Relaxed structures from a DFT study of these cases:
- bulk polar (Pca21) ZrO2; stress-free
- bulk rock-salt ZrN; stress-free
- a shorted capacitor of polar (Pca21) ZrO2 (001) between Zr-ended ZrN(111) electrodes; 8 cation planes thick, rock-salt ZrN strained to fit the film, abrupt single-domain model

They can include metastable forms, forms that only their symmetry keeps from distorting, and reference structures, such as a clean host or a free molecule. Many lattices were held, and may come from another functional. Learned potentials proposed many of the starting structures, and made any amorphous part.

A periodic stack of film and electrode (30 N, 96 O and 88 Zr atoms), relaxed in r2SCAN+rVV10 with its third lattice vector free:
214
Lattice="5.2694 0 0 0 15.1772 0 -1.2104 6.5763 31.6119" pbc="T T T"
O 3.386 0.979 0.714
O 0.782 11.644 0.739
O 0.831 1.544 0.75
O 3.361 6 0.785
O 0.725 6.638 0.798
O 3.492 11.103 0.793
O 1.364 4.013 1.048
O 3.996 8.627 1.062
O 4.057 13.744 1.116
O 1.42 14.067 1.086
O 4.015 3.558 1.17
O 1.382 9.074 1.193
Zr 0.093 12.707 2.433
Zr 2.725 15.087 2.427
Zr 0.115 2.589 2.451
Zr 2.721 4.97 2.46
Zr 0.086 7.666 2.471
Zr 2.754 10.037 2.471
O 4.504 0.926 3.203
O 1.872 1.569 3.24
O 1.871 11.695 3.225
O 4.472 5.999 3.256
O 1.838 6.63 3.261
O 4.509 11.06 3.27
O 3.781 3.609 3.723
O 1.141 3.956 3.688
O 3.778 8.67 3.707
O 1.148 9.017 3.744
O 3.767 13.733 3.693
O 1.135 14.068 3.684
Zr 2.431 2.593 5.001
Zr 5.055 4.968 5.002
Zr 2.418 7.653 5.013
Zr 5.066 10.027 5.022
Zr 2.433 12.712 4.993
Zr 5.064 15.083 4.983
O 0.664 1.586 5.744
O 3.309 16.093 5.747
O 3.306 5.981 5.775
O 0.672 6.64 5.781
O 3.302 11.038 5.774
O 0.678 11.699 5.765
O 4.015 3.6 6.273
O 1.383 3.966 6.258
O 4.014 8.654 6.28
O 1.381 9.019 6.295
O 4.022 13.713 6.252
O 1.385 14.083 6.252
Zr 0.117 2.599 7.537
Zr 0.115 12.715 7.543
Zr 2.755 15.076 7.534
Zr 2.747 4.964 7.551
Zr 0.115 7.657 7.561
Zr 2.753 10.019 7.56
O 4.51 5.977 8.309
O 1.87 6.642 8.326
O 4.514 11.03 8.311
O 1.876 11.701 8.297
O 4.518 16.088 8.283
O 1.883 16.764 8.279
O 3.808 3.6 8.817
O 1.167 3.962 8.806
O 3.803 8.654 8.842
O 1.167 9.019 8.846
O 3.804 13.711 8.798
O 1.174 14.078 8.805
Zr 2.438 2.596 10.076
Zr -0.196 4.962 10.094
Zr 2.428 7.663 10.111
Zr -0.207 10.016 10.111
Zr 2.44 12.711 10.082
Zr -0.188 15.084 10.078
O 3.314 5.986 10.842
O 0.677 11.689 10.843
O 3.319 16.093 10.824
O 0.696 16.75 10.845
O 0.689 6.627 10.903
O 3.308 11.028 10.865
O 1.389 3.955 11.335
O 4.029 13.701 11.326
O 4.013 3.607 11.366
O 4.014 8.653 11.406
O 1.377 9.019 11.402
O 1.39 14.066 11.353
Zr 2.739 4.985 12.624
Zr 0.127 12.711 12.627
Zr 2.799 15.057 12.607
Zr 0.129 17.795 12.631
Zr 0.138 7.671 12.678
Zr 2.764 10.011 12.662
O 4.525 16.07 13.337
O 4.478 6.003 13.426
O 4.499 11.036 13.447
O 1.873 11.698 13.406
O 1.856 6.655 13.493
O 1.845 16.689 13.476
O 1.211 4.033 13.838
O 3.826 3.58 13.91
O 3.881 13.692 13.86
O 1.244 14.086 13.894
O 3.822 8.633 13.989
O 1.196 9.068 13.971
Zr -0.085 15.166 15.137
Zr 2.34 17.806 15.142
Zr -0.307 4.946 15.172
Zr -0.298 9.978 15.24
Zr 2.427 12.764 15.152
Zr 2.329 7.724 15.284
O 3.809 16.513 16.039
O 1.034 11.379 16.079
O 3.668 11.415 16.146
O 0.997 6.323 16.193
O 3.609 6.295 16.163
O 1.046 3.794 16.274
O 3.897 13.956 16.305
O 1.192 16.411 16.371
O 3.646 3.804 16.455
O 1.008 8.833 16.524
O 1.249 13.874 16.492
O 3.646 8.915 16.559
Zr 2.691 15.268 17.397
Zr -0.342 7.428 17.495
Zr -0.268 12.486 17.524
Zr 2.283 5.071 17.56
Zr 2.257 10.261 17.597
Zr -0.237 17.892 17.575
O 4.019 10.827 18.73
O 1.405 12.163 18.735
O 3.926 16.553 18.79
O 1.489 18.228 18.754
O 3.974 13.795 18.861
O 1.427 15.229 18.986
Zr 0.533 4.604 20.175
Zr 0.538 10.687 20.248
Zr 3.144 18.241 20.235
Zr 3.236 6.157 20.297
Zr 3.265 9.204 20.296
Zr 3.146 12.206 20.267
Zr 0.537 13.725 20.324
Zr 0.539 16.746 20.311
Zr 0.637 7.668 20.376
Zr 3.172 15.216 20.385
N 4.061 4.595 21.629
N 1.444 6.096 21.647
N 1.417 18.27 21.647
N 4.098 7.666 21.652
N 1.463 9.217 21.663
N 4.063 10.713 21.682
N 1.417 12.2 21.675
N 4.056 13.697 21.704
N 1.405 15.228 21.71
N 4.053 16.763 21.685
Zr -0.327 6.14 23.015
Zr 2.317 7.656 23.031
Zr -0.322 9.162 23.044
Zr 2.306 10.684 23.045
Zr -0.323 18.275 23.03
Zr 2.309 19.8 23.006
Zr -0.321 12.214 23.065
Zr 2.298 13.729 23.099
Zr -0.342 15.237 23.099
Zr 2.302 16.746 23.083
N 3.199 6.124 24.426
N 0.564 7.649 24.449
N 3.181 18.28 24.438
N 0.562 19.782 24.424
N 3.189 9.17 24.457
N 0.552 10.673 24.466
N 3.19 12.184 24.46
N 0.55 13.711 24.47
N 3.172 15.252 24.487
N 0.533 16.773 24.466
Zr 1.446 6.117 25.803
Zr 4.068 7.639 25.834
Zr 1.43 12.209 25.841
Zr 4.062 13.732 25.831
Zr 4.076 19.772 25.81
Zr 1.432 9.157 25.871
Zr 4.066 10.674 25.866
Zr 1.416 15.244 25.859
Zr 4.054 16.747 25.883
Zr 1.43 18.252 25.859
N -0.317 6.121 27.165
N 2.312 7.651 27.211
N -0.322 9.156 27.229
N 2.302 10.673 27.216
N -0.332 12.199 27.197
N 2.302 13.726 27.209
N -0.32 18.26 27.231
N 2.322 19.786 27.178
N -0.338 15.246 27.251
N 2.312 16.756 27.262
Zr 3.211 6.123 28.522
Zr 0.583 19.8 28.541
Zr 0.531 7.642 28.578
Zr 3.163 9.169 28.646
Zr 0.56 10.681 28.626
Zr 3.17 12.192 28.563
Zr 0.534 13.707 28.568
Zr 3.196 15.22 28.639
Zr 3.178 18.281 28.616
Zr 0.538 16.751 28.68
O 2.292 13.685 29.948
O -0.301 21.214 29.946
O -0.337 12.203 29.952
O 2.347 19.939 29.996
O 2.352 10.708 30.142
O -0.281 15.162 30.157
Zr 1.306 9.18 31.505
Zr 3.94 16.622 31.518
Zr 3.865 6.603 31.585
Zr 3.827 11.582 31.579
Zr 1.182 14.211 31.595
Zr 1.258 19.171 31.587
